Relaxed structures: amorphous Ta0.7La0.3O1.89N0.21 on 4H-SiC

The learned potential PET-MAD made the insulator by melting and quenching. DFT then relaxed each cell, the stacks only partly.

A periodic stack with two interfaces, and hydrogen caps where the channel is cut (C120H24La9N8O66Si120Ta21), relaxed in r2SCAN:
368
Lattice="9.2284 5.328 0 -9.2284 5.328 0 0 0 44.7105" pbc="T T T"
Si -1.528 2.657 0.006
Si 1.535 2.662 0.035
Si -6.195 5.275 0.012
Si 6.173 5.351 -0.002
Si 1.534 7.988 0.042
Si 4.637 7.972 -0.002
Si 0.001 10.649 0.024
Si 0.021 5.347 0.063
Si 3.107 5.295 0.05
C 0.001 1.774 0.634
C -4.634 4.42 0.617
C 4.643 4.423 0.601
C -1.546 4.452 0.56
C -6.151 7.089 0.568
C -3.097 7.095 0.612
C 0 7.1 0.643
C 3.086 7.089 0.604
C -1.536 9.748 0.596
C -3.056 1.785 0.652
C 1.542 4.434 0.657
C 1.514 9.753 0.675
Si -3.071 1.777 2.523
Si 0 1.773 2.523
Si -4.617 4.437 2.506
Si -1.543 4.444 2.497
Si 1.539 4.438 2.536
Si 4.625 4.431 2.5
Si -6.147 7.101 2.49
Si -3.084 7.104 2.493
Si -0.003 7.105 2.525
Si 3.08 7.102 2.511
Si -1.539 9.761 2.499
Si 1.532 9.765 2.535
C -1.538 0.888 3.142
C 1.538 0.888 3.142
C -6.152 3.552 3.142
C -3.076 3.552 3.142
C 0 3.552 3.142
C 3.076 3.552 3.142
C 6.152 3.552 3.142
C -4.614 6.216 3.142
C -1.538 6.216 3.142
C 1.538 6.216 3.142
C 4.614 6.216 3.142
C 0 8.88 3.142
Si -1.538 0.888 5.036
Si 1.538 0.888 5.036
Si -6.152 3.552 5.036
Si -3.076 3.552 5.036
Si 0 3.552 5.036
Si 3.076 3.552 5.036
Si 6.152 3.552 5.036
Si -4.614 6.216 5.036
Si -1.538 6.216 5.036
Si 1.538 6.216 5.036
Si 4.614 6.216 5.036
Si 0 8.88 5.036
C -3.076 1.776 5.666
C 0 1.776 5.666
C 3.076 1.776 5.666
C -7.69 4.44 5.666
C -4.614 4.44 5.666
C -1.538 4.44 5.666
C 1.538 4.44 5.666
C 4.614 4.44 5.666
C 7.69 4.44 5.666
C -3.076 7.104 5.666
C 0 7.104 5.666
C 3.076 7.104 5.666
Si -3.076 1.776 7.554
Si 0 1.776 7.554
Si 3.076 1.776 7.554
Si -7.69 4.44 7.554
Si -4.614 4.44 7.554
Si -1.538 4.44 7.554
Si 1.538 4.44 7.554
Si 4.614 4.44 7.554
Si 7.69 4.44 7.554
Si -3.076 7.104 7.554
Si 0 7.104 7.554
Si 3.076 7.104 7.554
C 0 0 8.178
C -4.614 2.664 8.178
C -1.538 2.664 8.178
C 1.538 2.664 8.178
C 4.614 2.664 8.178
C -6.152 5.328 8.178
C -3.076 5.328 8.178
C 0 5.328 8.178
C 3.076 5.328 8.178
C 6.152 5.328 8.178
C -1.538 7.992 8.178
C 1.538 7.992 8.178
Si 0 0 10.071
Si -4.614 2.664 10.071
Si -1.538 2.664 10.071
Si 1.538 2.664 10.071
Si 4.614 2.664 10.071
Si -6.152 5.328 10.071
Si -3.076 5.328 10.071
Si 0 5.328 10.071
Si 3.076 5.328 10.071
Si 6.152 5.328 10.071
Si -1.538 7.992 10.071
Si 1.538 7.992 10.071
C -3.076 1.776 10.702
C 0 1.776 10.702
C 3.076 1.776 10.702
C -7.69 4.44 10.702
C -4.614 4.44 10.702
C -1.538 4.44 10.702
C 1.538 4.44 10.702
C 4.614 4.44 10.702
C 7.69 4.44 10.702
C -3.076 7.104 10.702
C 0 7.104 10.702
C 3.076 7.104 10.702
H -3.076 1.776 11.772
H 0 1.776 11.772
H 3.076 1.776 11.772
H -7.69 4.44 11.772
H -4.614 4.44 11.772
H -1.538 4.44 11.772
H 1.538 4.44 11.772
H 4.614 4.44 11.772
H 7.69 4.44 11.772
H -3.076 7.104 11.772
H 0 7.104 11.772
H 3.076 7.104 11.772
H -3.076 1.776 15.632
H 0 1.776 15.632
H 3.076 1.776 15.632
H -7.69 4.44 15.632
H -4.614 4.44 15.632
H -1.538 4.44 15.632
H 1.538 4.44 15.632
H 4.614 4.44 15.632
H 7.69 4.44 15.632
H -3.076 7.104 15.632
H 0 7.104 15.632
H 3.076 7.104 15.632
C -3.076 1.776 16.702
C 0 1.776 16.702
C 3.076 1.776 16.702
C -7.69 4.44 16.702
C -4.614 4.44 16.702
C -1.538 4.44 16.702
C 1.538 4.44 16.702
C 4.614 4.44 16.702
C 7.69 4.44 16.702
C -3.076 7.104 16.702
C 0 7.104 16.702
C 3.076 7.104 16.702
Si 0 0 17.333
Si -4.614 2.664 17.333
Si -1.538 2.664 17.333
Si 1.538 2.664 17.333
Si 4.614 2.664 17.333
Si -6.152 5.328 17.333
Si -3.076 5.328 17.333
Si 0 5.328 17.333
Si 3.076 5.328 17.333
Si 6.152 5.328 17.333
Si -1.538 7.992 17.333
Si 1.538 7.992 17.333
C 0 0 19.227
C -4.614 2.664 19.227
C -1.538 2.664 19.227
C 1.538 2.664 19.227
C 4.614 2.664 19.227
C -6.152 5.328 19.227
C -3.076 5.328 19.227
C 0 5.328 19.227
C 3.076 5.328 19.227
C 6.152 5.328 19.227
C -1.538 7.992 19.227
C 1.538 7.992 19.227
Si -3.076 1.776 19.85
Si 0 1.776 19.85
Si 3.076 1.776 19.85
Si -7.69 4.44 19.85
Si -4.614 4.44 19.85
Si -1.538 4.44 19.85
Si 1.538 4.44 19.85
Si 4.614 4.44 19.85
Si 7.69 4.44 19.85
Si -3.076 7.104 19.85
Si 0 7.104 19.85
Si 3.076 7.104 19.85
C -3.076 1.776 21.738
C 0 1.776 21.738
C 3.076 1.776 21.738
C -7.69 4.44 21.738
C -4.614 4.44 21.738
C -1.538 4.44 21.738
C 1.538 4.44 21.738
C 4.614 4.44 21.738
C 7.69 4.44 21.738
C -3.076 7.104 21.738
C 0 7.104 21.738
C 3.076 7.104 21.738
Si -1.538 0.888 22.369
Si 1.538 0.888 22.369
Si -6.152 3.552 22.369
Si -3.076 3.552 22.369
Si 0 3.552 22.369
Si 3.076 3.552 22.369
Si 6.152 3.552 22.369
Si -4.614 6.216 22.369
Si -1.538 6.216 22.369
Si 1.538 6.216 22.369
Si 4.614 6.216 22.369
Si 0 8.88 22.369
C -1.538 0.888 24.262
C 1.538 0.888 24.262
C -6.152 3.552 24.262
C -3.076 3.552 24.262
C 0 3.552 24.262
C 3.076 3.552 24.262
C 6.152 3.552 24.262
C -4.614 6.216 24.262
C -1.538 6.216 24.262
C 1.538 6.216 24.262
C 4.614 6.216 24.262
C 0 8.88 24.262
Si -3.077 1.779 24.904
Si 0.002 1.78 24.88
Si 3.08 1.78 24.896
Si -4.612 4.439 24.89
Si -1.538 4.439 24.882
Si 1.539 4.445 24.911
Si 4.61 4.438 24.889
Si -3.08 7.105 24.907
Si 0 7.1 24.879
Si 3.075 7.101 24.882
Si -1.537 9.765 24.894
Si 1.532 9.767 24.904
C 0.002 1.795 26.747
C -0.007 7.097 26.746
C -3.08 1.789 26.831
C 3.088 1.788 26.78
C -4.609 4.443 26.773
C -1.542 4.441 26.765
C 4.606 4.444 26.769
C 7.687 4.44 26.794
C 1.538 4.46 26.833
C -3.082 7.112 26.831
C 3.072 7.102 26.751
C 1.518 9.77 26.813
Si -0.023 0.036 27.401
Si -1.521 2.676 27.387
Si 1.554 2.666 27.416
Si 4.603 2.687 27.439
Si -6.153 5.333 27.387
Si -3.071 5.32 27.399
Si -0.024 5.338 27.406
Si 3.089 5.347 27.431
Si 6.145 5.323 27.385
Si -1.519 7.987 27.398
Si 1.531 7.968 27.388
Si 4.575 8.004 27.404
O -0.156 0.256 29.029
O 6.054 5.236 29.022
O -6.085 5.343 28.991
O -1.344 7.904 29.038
O 4.362 7.995 29.036
N 1.524 2.601 29.121
O -1.398 2.768 29.064
O 4.608 2.816 29.116
O -2.986 5.248 29.059
O -0.219 5.39 29.068
O 3.251 5.4 29.087
N 1.521 7.729 29.093
Ta 0.359 1.73 30.151
Ta -1.634 4.373 30.348
Ta 4.822 4.482 30.254
Ta -0.013 7.253 30.255
Ta 3.08 7.315 30.334
La -4.916 5.808 30.693
O 4.466 6.222 31.204
O -0.375 3.233 31.326
O -3.177 4.04 31.315
O -7.747 5.992 31.31
O 1.564 6.401 31.294
O 0.056 8.81 31.321
O 6.094 3.88 31.444
O -1.084 5.922 31.401
N 3.101 8.845 31.621
O 3.62 3.585 31.781
Ta 1.489 9.615 32.317
O -3.8 6.832 32.889
La -3.841 2.507 33.091
Ta 4.953 3.408 33.106
La 0.787 4.901 33.143
O -0.624 0.442 33.397
O 5.477 5.29 33.638
O -7.056 5.579 33.761
O 0.908 8.603 33.825
O -2.442 4.431 33.962
O -2.23 8.531 34.142
Ta -2.492 6.227 34.25
O 0.711 2.831 34.253
Ta 0.754 1.022 34.626
O 3.866 3.133 34.597
Ta 7.135 5.066 34.623
O -0.581 6.452 34.615
O 3.974 8.143 34.785
O -2.293 1.783 35.028
O 2.154 5.06 34.997
Ta 0.057 8.155 35.512
N -0.281 10.294 35.818
O -3.282 6.335 35.854
Ta 2.617 3.658 36.108
O 6.391 4.735 36.337
O 1.774 1.849 36.362
N 1.583 7.862 36.449
Ta 3.44 8.561 36.512
Ta -2.223 2.742 36.68
O -6.331 4.967 36.901
O -3.802 3.605 37.01
O -0.771 3.863 37.099
O 4.178 3.491 37.197
O -1.073 8.124 37.167
Ta 7.902 4.875 37.693
N 1.931 4.688 37.789
N -2.08 1.331 37.908
La -3.368 7.279 37.981
Ta -7.323 6.166 38.138
O 3.527 7.452 38.069
La 4.59 5.523 38.476
O 0.517 10.157 38.472
Ta 0.389 4.134 38.641
O 0.745 2.189 38.67
O 6.637 4.074 38.94
La 1.133 7.575 38.935
O -5.771 6.545 39.071
O -0.523 5.747 39.19
O -3.155 6.957 40.389
O 2.594 9.051 40.541
O 1.933 5.903 40.626
O 5.111 5.987 40.678
O -3.036 3.484 40.799
N 0.392 3.594 40.803
O -0.084 8.727 40.839
O -1.464 1.1 40.988
O -7.809 6.07 41.023
La -1.692 5.374 41.351
La -5.138 6.173 41.442
La -2.446 9.159 41.45
Ta -3.216 1.901 41.731
Ta 0.08 1.865 41.723
Ta 1.355 9.448 41.8
Ta 1.587 4.758 41.967
O -1.459 2.596 43.041
O -3.277 5.348 43.038
O -4.617 7.961 42.95
O 0.09 0.088 43.078
O 1.412 2.79 43.074
O -6.363 5.118 43.099
O 3.045 5.139 43.123
O 0.166 5.404 43.066
O 6.243 5.507 43.081
O -1.563 7.828 43.063
O 4.793 7.868 43.079
O 1.503 8.065 43.122
Si -4.605 7.982 44.591
Si -3.135 5.338 44.659
Si -1.553 7.947 44.676

A periodic stack with two interfaces, and hydrogen caps where the channel is cut (C120H24La9N8O66Si120Ta21), relaxed in r2SCAN:
368
Lattice="9.2284 5.328 0 -9.2284 5.328 0 0 0 45.0751" pbc="T T T"
Si -4.631 2.675 0.04
Si -6.129 5.328 0.023
Si -3.073 5.323 0.024
Si -0.032 5.361 0.018
Si 6.194 5.379 0.029
Si -4.633 7.966 0.01
Si 1.542 7.981 0.004
C 1.533 4.434 0.545
C -3.076 1.824 0.628
C -0.01 1.754 0.578
C 3.065 1.772 0.648
C -7.672 4.432 0.595
C 4.628 4.438 0.59
C 7.694 4.447 0.646
C -3.087 7.106 0.605
C -0.018 7.136 0.605
C 3.074 7.097 0.642
C -4.614 4.44 0.655
C -1.534 4.46 0.667
Si -3.074 1.788 2.515
Si -0.003 1.767 2.49
Si -7.688 4.438 2.501
Si -4.613 4.438 2.53
Si -1.539 4.443 2.529
Si 1.537 4.436 2.491
Si 4.618 4.437 2.502
Si -6.155 7.101 2.525
Si -3.076 7.105 2.505
Si -0.007 7.114 2.503
Si 3.076 7.103 2.524
Si -1.534 9.767 2.511
C -1.538 0.888 3.142
C 1.538 0.888 3.142
C -6.152 3.552 3.142
C -3.076 3.552 3.142
C 0 3.552 3.142
C 3.076 3.552 3.142
C 6.152 3.552 3.142
C -4.614 6.216 3.142
C -1.538 6.216 3.142
C 1.538 6.216 3.142
C 4.614 6.216 3.142
C 0 8.88 3.142
Si -1.538 0.888 5.036
Si 1.538 0.888 5.036
Si -6.152 3.552 5.036
Si -3.076 3.552 5.036
Si 0 3.552 5.036
Si 3.076 3.552 5.036
Si 6.152 3.552 5.036
Si -4.614 6.216 5.036
Si -1.538 6.216 5.036
Si 1.538 6.216 5.036
Si 4.614 6.216 5.036
Si 0 8.88 5.036
C -3.076 1.776 5.666
C 0 1.776 5.666
C 3.076 1.776 5.666
C -7.69 4.44 5.666
C -4.614 4.44 5.666
C -1.538 4.44 5.666
C 1.538 4.44 5.666
C 4.614 4.44 5.666
C 7.69 4.44 5.666
C -3.076 7.104 5.666
C 0 7.104 5.666
C 3.076 7.104 5.666
Si -3.076 1.776 7.554
Si 0 1.776 7.554
Si 3.076 1.776 7.554
Si -7.69 4.44 7.554
Si -4.614 4.44 7.554
Si -1.538 4.44 7.554
Si 1.538 4.44 7.554
Si 4.614 4.44 7.554
Si 7.69 4.44 7.554
Si -3.076 7.104 7.554
Si 0 7.104 7.554
Si 3.076 7.104 7.554
C 0 0 8.178
C -4.614 2.664 8.178
C -1.538 2.664 8.178
C 1.538 2.664 8.178
C 4.614 2.664 8.178
C -6.152 5.328 8.178
C -3.076 5.328 8.178
C 0 5.328 8.178
C 3.076 5.328 8.178
C 6.152 5.328 8.178
C -1.538 7.992 8.178
C 1.538 7.992 8.178
Si 0 0 10.071
Si -4.614 2.664 10.071
Si -1.538 2.664 10.071
Si 1.538 2.664 10.071
Si 4.614 2.664 10.071
Si -6.152 5.328 10.071
Si -3.076 5.328 10.071
Si 0 5.328 10.071
Si 3.076 5.328 10.071
Si 6.152 5.328 10.071
Si -1.538 7.992 10.071
Si 1.538 7.992 10.071
C -3.076 1.776 10.702
C 0 1.776 10.702
C 3.076 1.776 10.702
C -7.69 4.44 10.702
C -4.614 4.44 10.702
C -1.538 4.44 10.702
C 1.538 4.44 10.702
C 4.614 4.44 10.702
C 7.69 4.44 10.702
C -3.076 7.104 10.702
C 0 7.104 10.702
C 3.076 7.104 10.702
H -3.076 1.776 11.772
H 0 1.776 11.772
H 3.076 1.776 11.772
H -7.69 4.44 11.772
H -4.614 4.44 11.772
H -1.538 4.44 11.772
H 1.538 4.44 11.772
H 4.614 4.44 11.772
H 7.69 4.44 11.772
H -3.076 7.104 11.772
H 0 7.104 11.772
H 3.076 7.104 11.772
H -3.076 1.776 15.632
H 0 1.776 15.632
H 3.076 1.776 15.632
H -7.69 4.44 15.632
H -4.614 4.44 15.632
H -1.538 4.44 15.632
H 1.538 4.44 15.632
H 4.614 4.44 15.632
H 7.69 4.44 15.632
H -3.076 7.104 15.632
H 0 7.104 15.632
H 3.076 7.104 15.632
C -3.076 1.776 16.702
C 0 1.776 16.702
C 3.076 1.776 16.702
C -7.69 4.44 16.702
C -4.614 4.44 16.702
C -1.538 4.44 16.702
C 1.538 4.44 16.702
C 4.614 4.44 16.702
C 7.69 4.44 16.702
C -3.076 7.104 16.702
C 0 7.104 16.702
C 3.076 7.104 16.702
Si 0 0 17.333
Si -4.614 2.664 17.333
Si -1.538 2.664 17.333
Si 1.538 2.664 17.333
Si 4.614 2.664 17.333
Si -6.152 5.328 17.333
Si -3.076 5.328 17.333
Si 0 5.328 17.333
Si 3.076 5.328 17.333
Si 6.152 5.328 17.333
Si -1.538 7.992 17.333
Si 1.538 7.992 17.333
C 0 0 19.227
C -4.614 2.664 19.227
C -1.538 2.664 19.227
C 1.538 2.664 19.227
C 4.614 2.664 19.227
C -6.152 5.328 19.227
C -3.076 5.328 19.227
C 0 5.328 19.227
C 3.076 5.328 19.227
C 6.152 5.328 19.227
C -1.538 7.992 19.227
C 1.538 7.992 19.227
Si -3.076 1.776 19.85
Si 0 1.776 19.85
Si 3.076 1.776 19.85
Si -7.69 4.44 19.85
Si -4.614 4.44 19.85
Si -1.538 4.44 19.85
Si 1.538 4.44 19.85
Si 4.614 4.44 19.85
Si 7.69 4.44 19.85
Si -3.076 7.104 19.85
Si 0 7.104 19.85
Si 3.076 7.104 19.85
C -3.076 1.776 21.738
C 0 1.776 21.738
C 3.076 1.776 21.738
C -7.69 4.44 21.738
C -4.614 4.44 21.738
C -1.538 4.44 21.738
C 1.538 4.44 21.738
C 4.614 4.44 21.738
C 7.69 4.44 21.738
C -3.076 7.104 21.738
C 0 7.104 21.738
C 3.076 7.104 21.738
Si -1.538 0.888 22.369
Si 1.538 0.888 22.369
Si -6.152 3.552 22.369
Si -3.076 3.552 22.369
Si 0 3.552 22.369
Si 3.076 3.552 22.369
Si 6.152 3.552 22.369
Si -4.614 6.216 22.369
Si -1.538 6.216 22.369
Si 1.538 6.216 22.369
Si 4.614 6.216 22.369
Si 0 8.88 22.369
C -1.538 0.888 24.262
C 1.538 0.888 24.262
C -6.152 3.552 24.262
C -3.076 3.552 24.262
C 0 3.552 24.262
C 3.076 3.552 24.262
C 6.152 3.552 24.262
C -4.614 6.216 24.262
C -1.538 6.216 24.262
C 1.538 6.216 24.262
C 4.614 6.216 24.262
C 0 8.88 24.262
Si 0 1.775 24.875
Si 3.072 1.774 24.91
Si -4.612 4.435 24.882
Si -1.538 4.439 24.885
Si 1.534 4.443 24.883
Si 4.616 4.431 24.897
Si 7.69 4.443 24.902
Si -3.079 7.109 24.902
Si 0.001 7.099 24.899
Si 3.084 7.103 24.88
Si 6.15 7.097 24.9
Si 1.543 9.76 24.91
C -0.003 1.775 26.732
C 3.054 1.767 26.813
C -4.598 4.43 26.769
C -1.55 4.428 26.774
C 4.608 4.417 26.787
C 7.699 4.448 26.786
C 1.521 4.455 26.769
C -3.081 7.117 26.799
C 0.003 7.084 26.796
C 3.103 7.09 26.772
C 6.146 7.083 26.815
C 1.563 9.734 26.827
Si 3.07 5.3 27.349
Si -1.532 2.638 27.366
Si -4.599 2.667 27.403
Si 1.496 2.687 27.392
Si -9.205 5.339 27.393
Si -6.119 5.313 27.434
Si -3.074 5.347 27.363
Si -0.028 5.307 27.421
Si 1.557 7.936 27.405
Si -1.527 8.006 27.418
Si 6.147 5.293 27.455
Si -4.638 7.976 27.473
O 0.109 0.129 28.998
O -1.507 2.639 29.008
O 1.363 2.832 29.005
O -3.128 5.349 29.024
O 3.077 5.346 29.027
O -1.45 8.032 29.027
O -0.165 5.238 29.083
O -5.895 5.307 29.061
O 1.695 7.658 29.053
N -4.679 2.728 29.239
N 4.512 2.704 29.205
N 6.064 5.191 29.183
Ta 3.3 6.895 30.126
Ta 5.175 4.012 30.343
Ta -4.176 4.374 30.275
Ta -0.791 3.826 30.438
La 2.434 1.653 30.532
La 8.011 5.747 30.695
La -0.148 7.344 30.653
N -2.616 3.783 31.253
O 0.818 9.805 31.332
O 0.003 2.402 31.379
O 4.298 5.718 31.352
O -2.427 8.878 31.436
O 2.329 7.639 31.574
N -5.438 4.89 31.7
O -0.392 5.192 31.711
O 3.603 3.41 31.79
Ta -7.002 4.184 32.495
Ta 3.721 4.659 33.218
O -2.627 6.686 33.223
O -0.122 7.754 33.282
O 8.092 5.03 33.415
O 1.916 5.541 33.447
Ta -2.146 8.431 33.41
La -1.821 4.484 33.581
O -7.725 5.714 33.594
O 5.457 4.032 33.708
O 4.406 6.47 33.901
O 2.465 8.434 34.139
Ta -0.135 0.964 34.396
O -2.029 1.931 34.402
Ta 1.228 7.07 34.431
O 0.316 2.904 34.494
O 3.043 3.555 34.639
O -3.555 3.832 35.236
Ta 5.469 7.146 35.21
O -0.16 5.567 35.267
O -1.79 8.309 35.35
Ta 1.443 4.147 35.484
O 2.35 5.906 35.894
O 5.896 5.479 36.123
N -0.165 0.211 36.188
O 0.822 7.776 36.248
Ta 7.443 4.506 36.599
O -2.512 5.805 36.876
Ta -0.842 6.754 36.942
N 4.389 7.763 36.898
O 1.435 3.5 37.144
Ta -3.655 4.259 37.209
Ta 2.665 7.124 37.463
O -1.461 8.325 37.815
O -2.425 3.231 37.983
O 7.479 5.492 38.239
O 0.203 5.981 38.197
O -7.081 6.004 38.304
Ta 0.224 0.576 38.392
O 3.215 5.806 38.596
O -4.801 4.706 38.652
O 2.34 8.526 38.702
O -0.089 2.099 39.27
La 5.772 6.833 39.327
La 1.402 4.272 39.545
Ta -6.494 4.824 39.713
O 0.494 9.931 39.724
O 6.96 5.486 40.766
O 3.228 3.253 41.041
O -5.014 5.815 41.055
O -7.436 6.141 41.082
O -1.442 6.297 41.116
O 4.362 6.28 41.112
O 1.532 6.421 41.098
O -3.009 3.665 41.191
O -0.113 3.748 41.228
O 3.108 8.799 41.253
La -0.153 8.156 41.734
La -0.603 1.371 41.845
La 5.417 4.289 41.963
Ta -1.401 4.773 42.124
Ta 2.948 6.935 42.135
Ta 3 1.789 42.169
Ta -4.412 4.362 42.252
O 1.637 2.415 43.398
O -1.439 2.897 43.441
N -3.116 5.162 43.379
O -5.945 5.393 43.444
O 3.182 5.469 43.415
O -4.78 7.886 43.425
O 1.603 7.859 43.424
O -1.687 8.128 43.392
O 4.409 8.092 43.435
O 0.035 10.447 43.388
O -0.204 5.457 43.463
O 6.287 5.54 43.508
Si -1.58 8.032 45.02
Si 0 10.604 45.01
Si 1.531 2.623 45.058
Si -1.529 2.712 45.061
Si 3.095 5.336 45.07
